Relaxed structures from a DFT study of Cl at the coincidence interface of Cu(111) with Ru(0001)

They can include metastable forms and reference structures, such as a clean host or a free molecule. Learned potentials proposed many of the starting structures, and made any amorphous part.

A slab (ClCu91Ru48), relaxed in r2SCAN with the first 25 atoms held:
140
Lattice="8.8487 2.1895 0 -6.3205 6.5684 0 0 0 34.05" pbc="T T F"
Ru 1.866 1.82 12.896
Ru -0.639 2.51 12.896
Ru 6.286 2.876 12.884
Ru 3.737 3.631 12.874
Ru 1.248 4.398 12.884
Ru -1.245 5.075 12.879
Ru 5.706 5.415 12.874
Ru -3.764 5.81 12.884
Ru 3.176 6.228 12.874
Ru -6.305 6.564 12.896
Ru 0.625 6.947 12.879
Ru -1.93 7.631 12.879
Cu 0.414 1.442 15.114
Cu 5.542 1.466 15.132
Cu 0.399 5.747 15.132
Cu -2.17 5.871 15.132
Cu 3.009 1.429 15.15
Cu 1.751 3.516 15.176
Cu -0.872 3.696 15.15
Cu 6.798 3.752 15.176
Cu -4.779 5.815 15.176
Cu 1.633 7.959 15.15
Cu 4.342 3.646 15.269
Cu -3.458 3.742 15.269
Cu 2.887 5.697 15.269
Ru 3.355 2.174 6.506
Ru 0.826 2.901 6.506
Ru 7.783 3.264 6.507
Ru -1.7 3.628 6.506
Ru 5.253 3.995 6.509
Ru 2.726 4.727 6.509
Ru 0.197 5.455 6.503
Ru -2.331 6.186 6.503
Ru 4.623 6.55 6.509
Ru -4.857 6.918 6.507
Ru 2.097 7.281 6.506
Ru -0.434 8.01 6.503
Ru 1.884 1.808 8.611
Ru -0.644 2.535 8.611
Ru 6.307 2.903 8.605
Ru 3.779 3.633 8.604
Ru 1.254 4.362 8.604
Ru -1.275 5.088 8.598
Ru 5.676 5.454 8.603
Ru -3.804 5.82 8.605
Ru 3.151 6.186 8.603
Ru 0.623 6.917 8.597
Ru -1.91 7.647 8.598
Ru 2.518 8.741 8.611
Ru 3.36 2.171 10.774
Ru 0.832 2.907 10.78
Ru 7.784 3.262 10.78
Ru -1.692 3.63 10.775
Ru 5.254 3.99 10.787
Ru 2.727 4.735 10.787
Ru 0.2 5.462 10.752
Ru -2.319 6.185 10.752
Ru 4.635 6.55 10.787
Ru -4.849 6.916 10.78
Ru 2.099 7.283 10.774
Ru -0.433 8.005 10.753
Cu 1.68 0.728 17.214
Cu 0.39 2.889 17.214
Cu 8.014 2.883 17.213
Cu -0.879 5.095 17.231
Cu 0.418 7.248 17.226
Cu -2.095 7.295 17.229
Cu -2.124 2.915 17.257
Cu 2.961 2.894 17.258
Cu 5.519 2.887 17.271
Cu 1.642 5.047 17.27
Cu -3.396 5.136 17.27
Cu 4.204 5.087 17.314
Cu 2.928 7.26 17.259
Cu 6.747 2.148 19.308
Cu -0.859 2.153 19.301
Cu 1.667 2.169 19.296
Cu 4.211 2.167 19.317
Cu 0.39 4.343 19.311
Cu 2.931 4.35 19.334
Cu 5.471 4.348 19.333
Cu -2.128 4.355 19.316
Cu -5.902 6.543 19.301
Cu -0.854 6.542 19.302
Cu 1.673 6.531 19.313
Cu 4.204 6.55 19.333
Cu -3.38 6.562 19.312
Cu 0.406 1.427 21.369
Cu 2.93 1.433 21.375
Cu 5.464 1.425 21.374
Cu -3.387 3.616 21.394
Cu -0.864 3.611 21.376
Cu 1.663 3.614 21.378
Cu 4.197 3.616 21.389
Cu 6.726 3.609 21.378
Cu -4.648 5.811 21.381
Cu -2.121 5.807 21.374
Cu 0.403 5.803 21.373
Cu 2.934 5.809 21.385
Cu 1.675 7.993 21.374
Cu 1.664 0.699 23.445
Cu -2.122 2.875 23.444
Cu 0.403 2.882 23.444
Cu 2.926 2.882 23.448
Cu 5.452 2.878 23.445
Cu 7.989 2.884 23.436
Cu -3.388 5.082 23.444
Cu -0.857 5.069 23.441
Cu 1.665 5.071 23.439
Cu 4.185 5.072 23.448
Cu -2.13 7.264 23.435
Cu 0.402 7.262 23.434
Cu 2.93 7.271 23.446
Cu -0.853 2.139 25.513
Cu 1.662 2.146 25.529
Cu 4.176 2.141 25.516
Cu 6.717 2.144 25.484
Cu -2.13 4.335 25.481
Cu 0.409 4.326 25.515
Cu 2.913 4.327 25.516
Cu 5.454 4.335 25.483
Cu -5.92 6.54 25.516
Cu -3.395 6.541 25.514
Cu -0.864 6.523 25.482
Cu 1.662 6.528 25.484
Cu 4.191 6.526 25.484
Cu 5.467 1.408 27.525
Cu -3.395 3.602 27.529
Cu -0.899 3.618 27.517
Cu 4.22 3.622 27.518
Cu 6.705 3.597 27.527
Cu -4.657 5.756 27.518
Cu -2.12 5.783 27.527
Cu 0.394 5.805 27.527
Cu 2.927 5.805 27.529
Cu 1.651 7.972 27.527
Cu 0.359 1.391 27.595
Cu 2.963 1.391 27.595
Cu 1.662 3.646 27.597
Cl 1.657 2.138 29.428

A slab (ClCu91Ru48), relaxed in r2SCAN with the first 25 atoms held:
140
Lattice="8.8487 2.1895 0 -6.3205 6.5684 0 0 0 34.05" pbc="T T F"
Ru 1.866 1.82 12.896
Ru -0.639 2.51 12.896
Ru 6.286 2.876 12.884
Ru 3.737 3.631 12.874
Ru 1.248 4.398 12.884
Ru -1.245 5.075 12.879
Ru 5.706 5.415 12.874
Ru -3.764 5.81 12.884
Ru 3.176 6.228 12.874
Ru -6.305 6.564 12.896
Ru 0.625 6.947 12.879
Ru -1.93 7.631 12.879
Cu 0.414 1.442 15.114
Cu 5.542 1.466 15.132
Cu 0.399 5.747 15.132
Cu -2.17 5.871 15.132
Cu 3.009 1.429 15.15
Cu 1.751 3.516 15.176
Cu -0.872 3.696 15.15
Cu 6.798 3.752 15.176
Cu -4.779 5.815 15.176
Cu 1.633 7.959 15.15
Cu 4.342 3.646 15.269
Cu -3.458 3.742 15.269
Cu 2.887 5.697 15.269
Ru 3.356 2.174 6.508
Ru 0.827 2.9 6.508
Ru 7.785 3.263 6.508
Ru -1.699 3.627 6.508
Ru 5.254 3.995 6.511
Ru 2.727 4.726 6.511
Ru 0.198 5.454 6.505
Ru -2.33 6.186 6.505
Ru 4.624 6.55 6.511
Ru -4.857 6.917 6.508
Ru 2.098 7.28 6.508
Ru -0.433 8.009 6.505
Ru 1.885 1.807 8.613
Ru -0.643 2.535 8.613
Ru 6.309 2.902 8.607
Ru 3.78 3.632 8.605
Ru 1.255 4.361 8.606
Ru -1.275 5.088 8.599
Ru 5.677 5.453 8.605
Ru -3.803 5.819 8.607
Ru 3.152 6.186 8.604
Ru 0.624 6.916 8.599
Ru -1.909 7.646 8.6
Ru 2.519 8.74 8.612
Ru 3.361 2.171 10.775
Ru 0.833 2.907 10.78
Ru 7.784 3.262 10.781
Ru -1.691 3.63 10.776
Ru 5.254 3.99 10.788
Ru 2.728 4.734 10.787
Ru 0.201 5.462 10.753
Ru -2.319 6.185 10.753
Ru 4.636 6.55 10.787
Ru -4.848 6.915 10.78
Ru 2.1 7.283 10.775
Ru -0.432 8.005 10.754
Cu 1.682 0.727 17.213
Cu 0.394 2.888 17.214
Cu 8.016 2.881 17.213
Cu -0.877 5.094 17.229
Cu 0.42 7.247 17.23
Cu -2.093 7.294 17.226
Cu -2.123 2.915 17.259
Cu 2.962 2.892 17.258
Cu 5.521 2.886 17.27
Cu 1.644 5.046 17.269
Cu -3.395 5.134 17.273
Cu 4.206 5.085 17.314
Cu 2.93 7.259 17.257
Cu 6.75 2.147 19.311
Cu -0.855 2.151 19.297
Cu 1.67 2.167 19.3
Cu 4.213 2.165 19.314
Cu 0.393 4.342 19.311
Cu 2.932 4.348 19.332
Cu 5.474 4.345 19.334
Cu -2.124 4.355 19.317
Cu -5.898 6.54 19.3
Cu -0.852 6.539 19.302
Cu 1.678 6.53 19.315
Cu 4.205 6.545 19.333
Cu -3.377 6.562 19.308
Cu 0.407 1.423 21.369
Cu 2.936 1.429 21.374
Cu 5.468 1.423 21.373
Cu -3.383 3.612 21.388
Cu -0.86 3.607 21.374
Cu 1.666 3.613 21.38
Cu 4.198 3.612 21.386
Cu 6.734 3.609 21.379
Cu -4.642 5.806 21.378
Cu -2.12 5.806 21.374
Cu 0.407 5.804 21.374
Cu 2.938 5.803 21.394
Cu 1.68 7.99 21.376
Cu 1.668 0.693 23.436
Cu -2.119 2.878 23.449
Cu 0.402 2.877 23.444
Cu 2.927 2.877 23.446
Cu 5.464 2.881 23.44
Cu 7.991 2.882 23.445
Cu -3.379 5.068 23.446
Cu -0.858 5.067 23.436
Cu 1.661 5.068 23.443
Cu 4.203 5.064 23.449
Cu -2.122 7.261 23.434
Cu 0.406 7.266 23.442
Cu 2.939 7.268 23.445
Cu -0.861 2.142 25.528
Cu 1.653 2.138 25.516
Cu 4.193 2.141 25.485
Cu 6.726 2.157 25.516
Cu -2.113 4.323 25.517
Cu 0.39 4.323 25.514
Cu 2.93 4.333 25.483
Cu 5.474 4.325 25.517
Cu -5.917 6.537 25.515
Cu -3.387 6.521 25.484
Cu -0.861 6.524 25.482
Cu 1.668 6.522 25.481
Cu 4.196 6.521 25.484
Cu 2.944 1.405 27.527
Cu 5.449 1.4 27.527
Cu -3.421 3.616 27.52
Cu 1.697 3.619 27.518
Cu 4.183 3.594 27.528
Cu -4.643 5.78 27.529
Cu -2.128 5.803 27.527
Cu 0.405 5.802 27.527
Cu 2.931 5.789 27.53
Cu 1.669 7.942 27.518
Cu 0.44 1.387 27.597
Cu -0.86 3.644 27.597
Cu 6.686 3.577 27.597
Cl -0.862 2.145 29.428
